Relaxed structures from a DFT study of these cases:
- a single Ir adatom on Ta(110)
- a 2-atom Ir cluster on Ta(110)
- a 3-atom Ir cluster on Ta(110)
- a 4-atom Ir cluster on Ta(110)
- a 5-atom Ir cluster on Ta(110)
- a 6-atom Ir cluster on Ta(110)

They can include metastable forms and reference structures, such as a clean host or a free molecule. Learned potentials proposed many of the starting structures, and made any amorphous part.

A slab (Ir2Ta96, net moment 1.2 μB), relaxed in PBEsol with the first 48 atoms held:
98
Lattice="11.3674 -8.038 0 7.5783 10.7173 0 0 0 25.4016" pbc="T T F"
Ta 7.579 -5.358 1.992
Ta 10.42 -5.358 1.992
Ta 3.789 -2.68 1.992
Ta 6.631 -2.68 1.992
Ta 9.473 -2.68 1.992
Ta 12.314 -2.68 1.992
Ta 0 0 1.992
Ta 2.842 0 1.992
Ta 5.684 0 1.992
Ta 8.526 0 1.992
Ta 11.367 0 1.992
Ta 14.209 0 1.992
Ta 1.895 2.68 1.992
Ta 4.737 2.68 1.992
Ta 7.579 2.68 1.992
Ta 10.42 2.68 1.992
Ta 13.262 2.68 1.992
Ta 16.104 2.68 1.992
Ta 3.789 5.358 1.992
Ta 6.631 5.358 1.992
Ta 9.473 5.358 1.992
Ta 12.314 5.358 1.992
Ta 5.684 8.038 1.992
Ta 8.526 8.038 1.992
Ta 9.473 -6.698 4.312
Ta 5.684 -4.019 4.312
Ta 8.526 -4.019 4.312
Ta 11.367 -4.019 4.312
Ta 1.895 -1.34 4.312
Ta 4.737 -1.34 4.312
Ta 7.579 -1.34 4.312
Ta 10.42 -1.34 4.312
Ta 13.262 -1.34 4.312
Ta 0.947 1.34 4.312
Ta 3.789 1.34 4.312
Ta 6.631 1.34 4.312
Ta 9.473 1.34 4.312
Ta 12.314 1.34 4.312
Ta 15.156 1.34 4.312
Ta 2.842 4.019 4.312
Ta 5.684 4.019 4.312
Ta 8.526 4.019 4.312
Ta 11.367 4.019 4.312
Ta 14.209 4.019 4.312
Ta 4.737 6.698 4.312
Ta 7.579 6.698 4.312
Ta 10.42 6.698 4.312
Ta 6.631 9.378 4.312
Ta 4.77 2.726 6.546
Ta 8.493 7.991 6.546
Ta 10.434 -5.368 6.643
Ta 7.586 -5.348 6.618
Ta 6.617 -2.67 6.641
Ta 9.465 -2.69 6.618
Ta 12.311 -2.683 6.613
Ta 15.149 -2.667 6.606
Ta 2.842 0 6.639
Ta 8.523 -0.005 6.612
Ta 11.364 -0.005 6.611
Ta 14.203 0.004 6.6
Ta 17.037 0.003 6.606
Ta 7.593 2.677 6.605
Ta 10.426 2.675 6.6
Ta 13.266 2.684 6.611
Ta 16.106 2.684 6.613
Ta 9.48 5.346 6.605
Ta 6.631 5.359 6.61
Ta 12.318 5.363 6.612
Ta 3.784 -2.674 6.66
Ta 0.007 -0.004 6.66
Ta 5.677 0.004 6.661
Ta 1.901 2.674 6.66
Ta 7.608 -1.354 8.848
Ta 10.418 -1.342 8.834
Ta 13.258 -1.32 8.833
Ta 16.101 -1.338 8.828
Ta 9.492 1.342 8.833
Ta 12.315 1.339 8.841
Ta 15.137 1.337 8.833
Ta 3.929 1.532 8.805
Ta 5.696 4.037 8.844
Ta 8.529 4.017 8.827
Ta 11.372 4 8.833
Ta 14.21 4.022 8.834
Ta 7.566 6.681 8.844
Ta 13.286 6.675 8.849
Ta 9.337 9.182 8.806
Ta 8.525 -4.018 8.866
Ta 11.343 -3.993 8.85
Ta 14.172 -3.923 8.856
Ta 6.735 1.337 8.855
Ta 17.895 1.343 8.856
Ta 17.018 4.034 8.85
Ta 10.458 6.602 8.855
Ta 4.71 -1.321 8.955
Ta 0.972 1.322 8.954
Ir 2.828 0.011 10.421
Ir 2.725 0.1 12.721

A slab (Ir3Ta96), relaxed in r2SCAN+rVV10 with the first 48 atoms held:
99
Lattice="11.4114 -8.0691 0 7.6076 10.7588 0 0 0 25.5" pbc="T T F"
Ta 7.608 -5.379 2
Ta 10.46 -5.379 2
Ta 3.804 -2.69 2
Ta 6.657 -2.69 2
Ta 9.51 -2.69 2
Ta 12.362 -2.69 2
Ta 0 0 2
Ta 2.853 0 2
Ta 5.706 0 2
Ta 8.559 0 2
Ta 11.411 0 2
Ta 14.264 0 2
Ta 1.902 2.69 2
Ta 4.755 2.69 2
Ta 7.608 2.69 2
Ta 10.46 2.69 2
Ta 13.313 2.69 2
Ta 16.166 2.69 2
Ta 3.804 5.379 2
Ta 6.657 5.379 2
Ta 9.51 5.379 2
Ta 12.362 5.379 2
Ta 5.706 8.069 2
Ta 8.559 8.069 2
Ta 9.51 -6.724 4.329
Ta 5.706 -4.035 4.329
Ta 8.559 -4.035 4.329
Ta 11.411 -4.035 4.329
Ta 1.902 -1.345 4.329
Ta 4.755 -1.345 4.329
Ta 7.608 -1.345 4.329
Ta 10.46 -1.345 4.329
Ta 13.313 -1.345 4.329
Ta 0.951 1.345 4.329
Ta 3.804 1.345 4.329
Ta 6.657 1.345 4.329
Ta 9.51 1.345 4.329
Ta 12.362 1.345 4.329
Ta 15.215 1.345 4.329
Ta 2.853 4.035 4.329
Ta 5.706 4.035 4.329
Ta 8.559 4.035 4.329
Ta 11.411 4.035 4.329
Ta 14.264 4.035 4.329
Ta 4.755 6.724 4.329
Ta 7.608 6.724 4.329
Ta 10.46 6.724 4.329
Ta 6.657 9.414 4.329
Ta 7.608 -5.379 6.621
Ta 10.469 -5.345 6.639
Ta 6.656 -2.689 6.615
Ta 9.526 -2.651 6.626
Ta 12.365 -2.696 6.643
Ta 8.573 0.036 6.596
Ta 11.411 0 6.637
Ta 14.249 -0.035 6.596
Ta 1.903 2.675 6.649
Ta 4.75 2.689 6.64
Ta 7.602 2.691 6.633
Ta 10.458 2.696 6.643
Ta 13.297 2.652 6.626
Ta 16.167 2.689 6.615
Ta 12.354 5.345 6.64
Ta 3.809 5.378 6.633
Ta 6.661 5.381 6.64
Ta 9.508 5.394 6.649
Ta 11.407 -8.066 6.682
Ta 3.809 -2.693 6.682
Ta 2.859 -0.009 6.675
Ta 5.702 -0.006 6.67
Ta 5.71 8.075 6.671
Ta 8.552 8.078 6.675
Ta 9.547 -6.695 8.914
Ta 11.456 -4.061 8.905
Ta 8.588 -3.978 8.92
Ta 10.506 -1.355 8.897
Ta 1.901 -1.345 8.934
Ta 7.642 -1.277 8.873
Ta 13.324 -1.341 8.868
Ta 0.992 1.308 8.916
Ta 9.499 1.341 8.869
Ta 15.181 1.277 8.873
Ta 3.8 1.368 8.894
Ta 6.627 1.377 8.906
Ta 12.316 1.355 8.897
Ta 5.706 4.035 8.883
Ta 8.544 4.019 8.865
Ta 14.235 3.979 8.92
Ta 2.867 4.05 8.864
Ta 11.367 4.061 8.905
Ta 4.785 6.692 8.906
Ta 7.612 6.701 8.894
Ta 13.276 6.695 8.914
Ta 10.419 6.762 8.916
Ta 4.784 -1.352 9.029
Ta 18.039 1.352 9.029
Ir 7.606 -5.377 10.704
Ir 6.692 -2.676 10.666
Ir 16.128 2.679 10.666

A slab (Ir3Ta96, net moment 0.9 μB), relaxed in r2SCAN+rVV10 with the first 48 atoms held:
99
Lattice="11.4114 -8.0691 0 7.6076 10.7588 0 0 0 25.5" pbc="T T F"
Ta 7.608 -5.379 2
Ta 10.46 -5.379 2
Ta 3.804 -2.69 2
Ta 6.657 -2.69 2
Ta 9.51 -2.69 2
Ta 12.362 -2.69 2
Ta 0 0 2
Ta 2.853 0 2
Ta 5.706 0 2
Ta 8.559 0 2
Ta 11.411 0 2
Ta 14.264 0 2
Ta 1.902 2.69 2
Ta 4.755 2.69 2
Ta 7.608 2.69 2
Ta 10.46 2.69 2
Ta 13.313 2.69 2
Ta 16.166 2.69 2
Ta 3.804 5.379 2
Ta 6.657 5.379 2
Ta 9.51 5.379 2
Ta 12.362 5.379 2
Ta 5.706 8.069 2
Ta 8.559 8.069 2
Ta 9.51 -6.724 4.329
Ta 5.706 -4.035 4.329
Ta 8.559 -4.035 4.329
Ta 11.411 -4.035 4.329
Ta 1.902 -1.345 4.329
Ta 4.755 -1.345 4.329
Ta 7.608 -1.345 4.329
Ta 10.46 -1.345 4.329
Ta 13.313 -1.345 4.329
Ta 0.951 1.345 4.329
Ta 3.804 1.345 4.329
Ta 6.657 1.345 4.329
Ta 9.51 1.345 4.329
Ta 12.362 1.345 4.329
Ta 15.215 1.345 4.329
Ta 2.853 4.035 4.329
Ta 5.706 4.035 4.329
Ta 8.559 4.035 4.329
Ta 11.411 4.035 4.329
Ta 14.264 4.035 4.329
Ta 4.755 6.724 4.329
Ta 7.608 6.724 4.329
Ta 10.46 6.724 4.329
Ta 6.657 9.414 4.329
Ta 9.499 -2.704 6.643
Ta 12.349 -2.692 6.629
Ta 15.188 -2.67 6.634
Ta 2.884 0.044 6.566
Ta 8.561 -0.013 6.629
Ta 11.411 0 6.63
Ta 14.262 0.013 6.629
Ta 4.784 2.731 6.577
Ta 7.635 2.671 6.634
Ta 10.473 2.692 6.629
Ta 13.323 2.704 6.643
Ta 6.627 5.338 6.577
Ta 8.528 8.025 6.567
Ta 7.608 -5.379 6.652
Ta 10.472 -5.397 6.669
Ta 13.302 -5.371 6.662
Ta 3.779 -2.672 6.726
Ta 6.637 -2.685 6.668
Ta 0.026 -0.018 6.73
Ta 5.718 -0.007 6.662
Ta 17.105 0.008 6.662
Ta 16.186 2.685 6.669
Ta 9.521 5.371 6.663
Ta 12.351 5.397 6.669
Ta 1.905 -1.347 8.812
Ta 3.958 1.561 8.8
Ta 7.454 6.508 8.8
Ta 9.475 -6.701 8.91
Ta 5.739 -4.057 8.91
Ta 8.554 -4.04 8.898
Ta 11.371 -4.007 8.901
Ta 14.202 -3.939 8.897
Ta 7.646 -1.373 8.901
Ta 10.467 -1.335 8.872
Ta 13.29 -1.328 8.868
Ta 16.054 -1.318 8.897
Ta 6.768 1.32 8.898
Ta 9.533 1.329 8.869
Ta 12.356 1.336 8.872
Ta 15.177 1.374 8.901
Ta 8.619 3.938 8.898
Ta 5.705 4.035 8.893
Ta 11.451 4.007 8.901
Ta 14.268 4.041 8.898
Ta 12.393 -6.652 9
Ta 4.812 -1.293 8.998
Ta 18.011 1.291 9
Ta 10.432 6.653 8.999
Ir 2.906 0.091 10.5
Ir 8.496 7.984 10.5
Ir 1.82 -1.287 12.127

A slab (Ir3Ta96), relaxed in RPBE with the first 48 atoms held:
99
Lattice="11.5673 -8.1793 0 7.7115 10.9058 0 0 0 25.8483" pbc="T T F"
Ta 7.712 -5.453 2.027
Ta 10.603 -5.452 2.027
Ta 3.856 -2.727 2.027
Ta 6.748 -2.727 2.027
Ta 9.64 -2.727 2.027
Ta 12.531 -2.727 2.027
Ta 0 0 2.027
Ta 2.892 0 2.027
Ta 5.784 0 2.027
Ta 8.676 0 2.027
Ta 11.567 0 2.027
Ta 14.459 0 2.027
Ta 1.928 2.727 2.027
Ta 4.82 2.727 2.027
Ta 7.712 2.727 2.027
Ta 10.603 2.727 2.027
Ta 13.495 2.727 2.027
Ta 16.387 2.727 2.027
Ta 3.856 5.452 2.027
Ta 6.748 5.452 2.027
Ta 9.64 5.452 2.027
Ta 12.531 5.452 2.027
Ta 5.784 8.179 2.027
Ta 8.676 8.179 2.027
Ta 9.64 -6.816 4.388
Ta 5.784 -4.09 4.388
Ta 8.676 -4.09 4.388
Ta 11.567 -4.09 4.388
Ta 1.928 -1.363 4.388
Ta 4.82 -1.363 4.388
Ta 7.712 -1.363 4.388
Ta 10.603 -1.363 4.388
Ta 13.495 -1.363 4.388
Ta 0.964 1.363 4.388
Ta 3.856 1.363 4.388
Ta 6.748 1.363 4.388
Ta 9.64 1.363 4.388
Ta 12.531 1.363 4.388
Ta 15.423 1.363 4.388
Ta 2.892 4.09 4.388
Ta 5.784 4.09 4.388
Ta 8.676 4.09 4.388
Ta 11.567 4.09 4.388
Ta 14.459 4.09 4.388
Ta 4.82 6.816 4.388
Ta 7.712 6.816 4.388
Ta 10.603 6.816 4.388
Ta 6.748 9.542 4.388
Ta 7.712 -5.453 6.717
Ta 10.61 -5.418 6.728
Ta 6.748 -2.728 6.709
Ta 9.654 -2.688 6.716
Ta 12.534 -2.732 6.732
Ta 8.69 0.034 6.687
Ta 11.567 0 6.727
Ta 14.445 -0.034 6.687
Ta 1.929 2.712 6.74
Ta 4.816 2.725 6.731
Ta 7.706 2.729 6.724
Ta 10.601 2.732 6.732
Ta 13.481 2.688 6.716
Ta 16.387 2.728 6.709
Ta 12.525 5.418 6.728
Ta 3.861 5.45 6.724
Ta 6.751 5.455 6.731
Ta 9.638 5.467 6.74
Ta 11.56 -8.176 6.773
Ta 3.863 -2.73 6.773
Ta 2.898 -0.01 6.766
Ta 5.78 -0.009 6.763
Ta 17.355 0.009 6.763
Ta 8.669 8.189 6.766
Ta 9.675 -6.78 9.042
Ta 11.603 -4.116 9.007
Ta 8.697 -4.033 9.05
Ta 1.928 -1.363 9.039
Ta 10.644 -1.373 9
Ta 13.505 -1.36 8.975
Ta 7.739 -1.299 8.997
Ta 1.001 1.328 9.02
Ta 15.396 1.299 8.997
Ta 3.854 1.379 9.002
Ta 6.719 1.396 9.009
Ta 9.63 1.36 8.975
Ta 12.49 1.373 9
Ta 14.437 4.033 9.05
Ta 2.905 4.102 8.975
Ta 5.784 4.089 8.993
Ta 8.662 4.077 8.975
Ta 11.532 4.115 9.007
Ta 4.848 6.784 9.009
Ta 7.713 6.8 9.002
Ta 13.46 6.78 9.042
Ta 10.566 6.852 9.02
Ta 4.848 -1.378 9.14
Ta 18.286 1.378 9.14
Ir 6.768 -2.704 10.817
Ir 16.365 2.707 10.817
Ir 7.71 -5.452 10.863

A slab (Ir3Ta96), relaxed in PBEsol with the first 48 atoms held:
99
Lattice="11.3674 -8.038 0 7.5783 10.7173 0 0 0 25.4016" pbc="T T F"
Ta 7.579 -5.358 1.992
Ta 10.42 -5.358 1.992
Ta 3.789 -2.68 1.992
Ta 6.631 -2.68 1.992
Ta 9.473 -2.68 1.992
Ta 12.314 -2.68 1.992
Ta 0 0 1.992
Ta 2.842 0 1.992
Ta 5.684 0 1.992
Ta 8.526 0 1.992
Ta 11.367 0 1.992
Ta 14.209 0 1.992
Ta 1.895 2.68 1.992
Ta 4.737 2.68 1.992
Ta 7.579 2.68 1.992
Ta 10.42 2.68 1.992
Ta 13.262 2.68 1.992
Ta 16.104 2.68 1.992
Ta 3.789 5.358 1.992
Ta 6.631 5.358 1.992
Ta 9.473 5.358 1.992
Ta 12.314 5.358 1.992
Ta 5.684 8.038 1.992
Ta 8.526 8.038 1.992
Ta 9.473 -6.698 4.312
Ta 5.684 -4.019 4.312
Ta 8.526 -4.019 4.312
Ta 11.367 -4.019 4.312
Ta 1.895 -1.34 4.312
Ta 4.737 -1.34 4.312
Ta 7.579 -1.34 4.312
Ta 10.42 -1.34 4.312
Ta 13.262 -1.34 4.312
Ta 0.947 1.34 4.312
Ta 3.789 1.34 4.312
Ta 6.631 1.34 4.312
Ta 9.473 1.34 4.312
Ta 12.314 1.34 4.312
Ta 15.156 1.34 4.312
Ta 2.842 4.019 4.312
Ta 5.684 4.019 4.312
Ta 8.526 4.019 4.312
Ta 11.367 4.019 4.312
Ta 14.209 4.019 4.312
Ta 4.737 6.698 4.312
Ta 7.579 6.698 4.312
Ta 10.42 6.698 4.312
Ta 6.631 9.378 4.312
Ta 7.578 -5.359 6.597
Ta 10.429 -5.326 6.612
Ta 6.628 -2.68 6.593
Ta 12.317 -2.685 6.613
Ta 9.487 -2.644 6.598
Ta 2.849 -0.011 6.647
Ta 5.677 -0.008 6.643
Ta 8.538 0.033 6.574
Ta 11.367 0 6.608
Ta 14.197 -0.032 6.574
Ta 13.247 2.645 6.598
Ta 1.896 2.664 6.62
Ta 4.733 2.678 6.612
Ta 7.572 2.681 6.605
Ta 10.418 2.685 6.613
Ta 16.107 2.68 6.593
Ta 12.306 5.326 6.612
Ta 3.795 5.357 6.605
Ta 6.635 5.361 6.612
Ta 9.471 5.374 6.62
Ta 5.69 8.046 6.643
Ta 8.519 8.049 6.647
Ta 11.364 -8.037 6.655
Ta 3.793 -2.68 6.655
Ta 7.606 -1.275 8.844
Ta 10.46 -1.349 8.849
Ta 13.271 -1.34 8.827
Ta 9.464 1.34 8.827
Ta 12.275 1.349 8.849
Ta 15.129 1.275 8.844
Ta 2.856 4.029 8.822
Ta 5.684 4.019 8.841
Ta 8.512 4.009 8.822
Ta 9.512 -6.662 8.887
Ta 8.557 -3.959 8.889
Ta 11.41 -4.044 8.861
Ta 1.895 -1.34 8.889
Ta 0.989 1.302 8.871
Ta 3.79 1.352 8.853
Ta 6.602 1.368 8.861
Ta 11.325 4.044 8.861
Ta 14.178 3.959 8.889
Ta 4.765 6.67 8.861
Ta 7.578 6.686 8.853
Ta 10.379 6.736 8.871
Ta 13.223 6.662 8.887
Ta 4.766 -1.355 8.988
Ta 17.969 1.355 8.988
Ir 6.691 -2.695 10.64
Ir 16.044 2.696 10.64
Ir 7.578 -5.359 10.675

A slab (Ir3Ta96), relaxed in RPBE with the first 48 atoms held:
99
Lattice="11.5673 -8.1793 0 7.7115 10.9058 0 0 0 25.8483" pbc="T T F"
Ta 7.712 -5.453 2.027
Ta 10.603 -5.452 2.027
Ta 3.856 -2.727 2.027
Ta 6.748 -2.727 2.027
Ta 9.64 -2.727 2.027
Ta 12.531 -2.727 2.027
Ta 0 0 2.027
Ta 2.892 0 2.027
Ta 5.784 0 2.027
Ta 8.676 0 2.027
Ta 11.567 0 2.027
Ta 14.459 0 2.027
Ta 1.928 2.727 2.027
Ta 4.82 2.727 2.027
Ta 7.712 2.727 2.027
Ta 10.603 2.727 2.027
Ta 13.495 2.727 2.027
Ta 16.387 2.727 2.027
Ta 3.856 5.452 2.027
Ta 6.748 5.452 2.027
Ta 9.64 5.452 2.027
Ta 12.531 5.452 2.027
Ta 5.784 8.179 2.027
Ta 8.676 8.179 2.027
Ta 9.64 -6.816 4.388
Ta 5.784 -4.09 4.388
Ta 8.676 -4.09 4.388
Ta 11.567 -4.09 4.388
Ta 1.928 -1.363 4.388
Ta 4.82 -1.363 4.388
Ta 7.712 -1.363 4.388
Ta 10.603 -1.363 4.388
Ta 13.495 -1.363 4.388
Ta 0.964 1.363 4.388
Ta 3.856 1.363 4.388
Ta 6.748 1.363 4.388
Ta 9.64 1.363 4.388
Ta 12.531 1.363 4.388
Ta 15.423 1.363 4.388
Ta 2.892 4.09 4.388
Ta 5.784 4.09 4.388
Ta 8.676 4.09 4.388
Ta 11.567 4.09 4.388
Ta 14.459 4.09 4.388
Ta 4.82 6.816 4.388
Ta 7.712 6.816 4.388
Ta 10.603 6.816 4.388
Ta 6.748 9.542 4.388
Ta 7.712 -5.453 6.746
Ta 9.629 -2.74 6.737
Ta 12.518 -2.729 6.723
Ta 15.397 -2.708 6.727
Ta 2.926 0.045 6.657
Ta 8.677 -0.013 6.723
Ta 11.567 0 6.724
Ta 14.457 0.013 6.723
Ta 7.738 2.708 6.726
Ta 10.616 2.73 6.723
Ta 13.505 2.741 6.737
Ta 4.846 2.764 6.672
Ta 6.721 5.416 6.672
Ta 8.645 8.133 6.657
Ta 10.615 -5.472 6.762
Ta 13.487 -5.445 6.753
Ta 3.829 -2.707 6.821
Ta 6.726 -2.722 6.759
Ta 0.03 -0.021 6.829
Ta 5.794 -0.005 6.754
Ta 17.341 0.005 6.753
Ta 16.409 2.721 6.761
Ta 9.647 5.445 6.754
Ta 12.519 5.472 6.759
Ta 1.933 -1.367 8.943
Ta 4.006 1.571 8.94
Ta 7.565 6.605 8.94
Ta 9.614 -6.799 9.017
Ta 5.803 -4.103 9.016
Ta 8.667 -4.098 9.011
Ta 11.529 -4.068 9.011
Ta 14.399 -3.996 9.004
Ta 7.741 -1.392 9.01
Ta 10.609 -1.355 8.986
Ta 13.469 -1.345 8.982
Ta 16.278 -1.338 9.004
Ta 6.857 1.341 9.007
Ta 9.666 1.344 8.982
Ta 12.525 1.355 8.986
Ta 15.39 1.392 9.011
Ta 8.732 3.994 9.007
Ta 5.784 4.09 9
Ta 11.604 4.071 9.01
Ta 14.464 4.1 9.011
Ta 12.578 -6.744 9.116
Ta 4.869 -1.295 9.11
Ta 18.263 1.295 9.116
Ta 10.556 6.747 9.111
Ir 2.918 0.089 10.665
Ir 8.605 8.123 10.665
Ir 1.777 -1.256 12.339

A slab (Ir3Ta96), relaxed in PBEsol with the first 48 atoms held:
99
Lattice="11.3674 -8.038 0 7.5783 10.7173 0 0 0 25.4016" pbc="T T F"
Ta 7.579 -5.358 1.992
Ta 10.42 -5.358 1.992
Ta 3.789 -2.68 1.992
Ta 6.631 -2.68 1.992
Ta 9.473 -2.68 1.992
Ta 12.314 -2.68 1.992
Ta 0 0 1.992
Ta 2.842 0 1.992
Ta 5.684 0 1.992
Ta 8.526 0 1.992
Ta 11.367 0 1.992
Ta 14.209 0 1.992
Ta 1.895 2.68 1.992
Ta 4.737 2.68 1.992
Ta 7.579 2.68 1.992
Ta 10.42 2.68 1.992
Ta 13.262 2.68 1.992
Ta 16.104 2.68 1.992
Ta 3.789 5.358 1.992
Ta 6.631 5.358 1.992
Ta 9.473 5.358 1.992
Ta 12.314 5.358 1.992
Ta 5.684 8.038 1.992
Ta 8.526 8.038 1.992
Ta 9.473 -6.698 4.312
Ta 5.684 -4.019 4.312
Ta 8.526 -4.019 4.312
Ta 11.367 -4.019 4.312
Ta 1.895 -1.34 4.312
Ta 4.737 -1.34 4.312
Ta 7.579 -1.34 4.312
Ta 10.42 -1.34 4.312
Ta 13.262 -1.34 4.312
Ta 0.947 1.34 4.312
Ta 3.789 1.34 4.312
Ta 6.631 1.34 4.312
Ta 9.473 1.34 4.312
Ta 12.314 1.34 4.312
Ta 15.156 1.34 4.312
Ta 2.842 4.019 4.312
Ta 5.684 4.019 4.312
Ta 8.526 4.019 4.312
Ta 11.367 4.019 4.312
Ta 14.209 4.019 4.312
Ta 4.737 6.698 4.312
Ta 7.579 6.698 4.312
Ta 10.42 6.698 4.312
Ta 6.631 9.378 4.312
Ta 2.875 0.044 6.543
Ta 8.495 7.993 6.544
Ta 7.578 -5.359 6.627
Ta 10.43 -5.375 6.643
Ta 13.247 -5.354 6.636
Ta 6.613 -2.675 6.641
Ta 9.464 -2.691 6.617
Ta 12.303 -2.68 6.604
Ta 15.132 -2.662 6.606
Ta 5.693 -0.012 6.636
Ta 8.529 -0.011 6.604
Ta 11.368 0 6.607
Ta 14.206 0.012 6.604
Ta 17.041 0.012 6.635
Ta 4.763 2.717 6.56
Ta 7.603 2.662 6.606
Ta 10.432 2.68 6.604
Ta 13.27 2.692 6.617
Ta 16.122 2.676 6.643
Ta 6.605 5.321 6.56
Ta 9.487 5.354 6.637
Ta 12.305 5.375 6.641
Ta 3.771 -2.666 6.696
Ta 0.021 -0.015 6.702
Ta 14.152 -3.928 8.849
Ta 1.901 -1.344 8.774
Ta 10.426 -1.332 8.837
Ta 13.237 -1.322 8.836
Ta 15.999 -1.316 8.85
Ta 9.498 1.322 8.837
Ta 12.309 1.332 8.836
Ta 3.937 1.545 8.781
Ta 7.433 6.491 8.781
Ta 9.443 -6.678 8.868
Ta 5.71 -4.037 8.866
Ta 8.521 -4.022 8.858
Ta 11.332 -3.996 8.861
Ta 7.61 -1.365 8.86
Ta 6.736 1.319 8.852
Ta 15.124 1.366 8.861
Ta 8.58 3.927 8.852
Ta 5.684 4.019 8.862
Ta 11.402 3.997 8.86
Ta 14.211 4.024 8.858
Ta 12.347 -6.634 8.965
Ta 4.785 -1.288 8.963
Ta 17.949 1.287 8.965
Ta 10.389 6.635 8.964
Ir 2.88 0.084 10.482
Ir 8.463 7.971 10.481
Ir 1.752 -1.24 12.116

A slab (Ir4Ta96), relaxed in r2SCAN+rVV10 with the first 48 atoms held:
100
Lattice="11.4114 -8.0691 0 7.6076 10.7588 0 0 0 25.5" pbc="T T F"
Ta 7.608 -5.379 2
Ta 10.46 -5.379 2
Ta 3.804 -2.69 2
Ta 6.657 -2.69 2
Ta 9.51 -2.69 2
Ta 12.362 -2.69 2
Ta 0 0 2
Ta 2.853 0 2
Ta 5.706 0 2
Ta 8.559 0 2
Ta 11.411 0 2
Ta 14.264 0 2
Ta 1.902 2.69 2
Ta 4.755 2.69 2
Ta 7.608 2.69 2
Ta 10.46 2.69 2
Ta 13.313 2.69 2
Ta 16.166 2.69 2
Ta 3.804 5.379 2
Ta 6.657 5.379 2
Ta 9.51 5.379 2
Ta 12.362 5.379 2
Ta 5.706 8.069 2
Ta 8.559 8.069 2
Ta 9.51 -6.724 4.329
Ta 5.706 -4.035 4.329
Ta 8.559 -4.035 4.329
Ta 11.411 -4.035 4.329
Ta 1.902 -1.345 4.329
Ta 4.755 -1.345 4.329
Ta 7.608 -1.345 4.329
Ta 10.46 -1.345 4.329
Ta 13.313 -1.345 4.329
Ta 0.951 1.345 4.329
Ta 3.804 1.345 4.329
Ta 6.657 1.345 4.329
Ta 9.51 1.345 4.329
Ta 12.362 1.345 4.329
Ta 15.215 1.345 4.329
Ta 2.853 4.035 4.329
Ta 5.706 4.035 4.329
Ta 8.559 4.035 4.329
Ta 11.411 4.035 4.329
Ta 14.264 4.035 4.329
Ta 4.755 6.724 4.329
Ta 7.608 6.724 4.329
Ta 10.46 6.724 4.329
Ta 6.657 9.414 4.329
Ta 7.618 -5.378 6.648
Ta 6.622 -2.711 6.637
Ta 9.481 -2.717 6.647
Ta 2.851 0.002 6.618
Ta 5.705 0.003 6.623
Ta 8.56 -0.003 6.623
Ta 11.414 -0.002 6.618
Ta 17.116 0.001 6.642
Ta 4.784 2.717 6.647
Ta 7.643 2.711 6.637
Ta 10.489 2.711 6.623
Ta 13.337 2.717 6.596
Ta 16.167 2.688 6.642
Ta 6.646 5.379 6.648
Ta 9.506 5.376 6.645
Ta 12.366 5.383 6.645
Ta 8.535 8.042 6.597
Ta 11.383 8.048 6.623
Ta 10.476 -5.384 6.665
Ta 12.354 -2.685 6.687
Ta 15.199 -2.685 6.664
Ta 0.001 0.004 6.659
Ta 14.263 -0.004 6.659
Ta 1.91 2.685 6.687
Ta 5.749 -4.062 8.91
Ta 8.596 -4.071 8.923
Ta 11.438 -4.067 8.932
Ta 14.24 -4.003 8.932
Ta 4.717 -1.384 8.932
Ta 7.591 -1.395 8.925
Ta 10.46 -1.39 8.921
Ta 15.252 1.314 8.908
Ta 3.804 1.39 8.921
Ta 6.673 1.394 8.925
Ta 9.547 1.383 8.932
Ta 12.414 1.402 8.884
Ta 18.031 1.376 8.908
Ta 14.253 4.011 8.864
Ta 17.103 4.035 8.889
Ta 5.669 4.071 8.923
Ta 8.516 4.062 8.91
Ta 11.378 4.059 8.897
Ta 4.768 6.724 8.889
Ta 7.619 6.748 8.864
Ta 10.495 6.701 8.897
Ta 9.458 9.357 8.884
Ta 13.299 -1.307 9.013
Ta 0.964 1.307 9.012
Ir 2.896 -0.065 10.681
Ir 5.754 -0.012 10.723
Ir 8.513 0.009 10.723
Ir 11.372 0.062 10.68
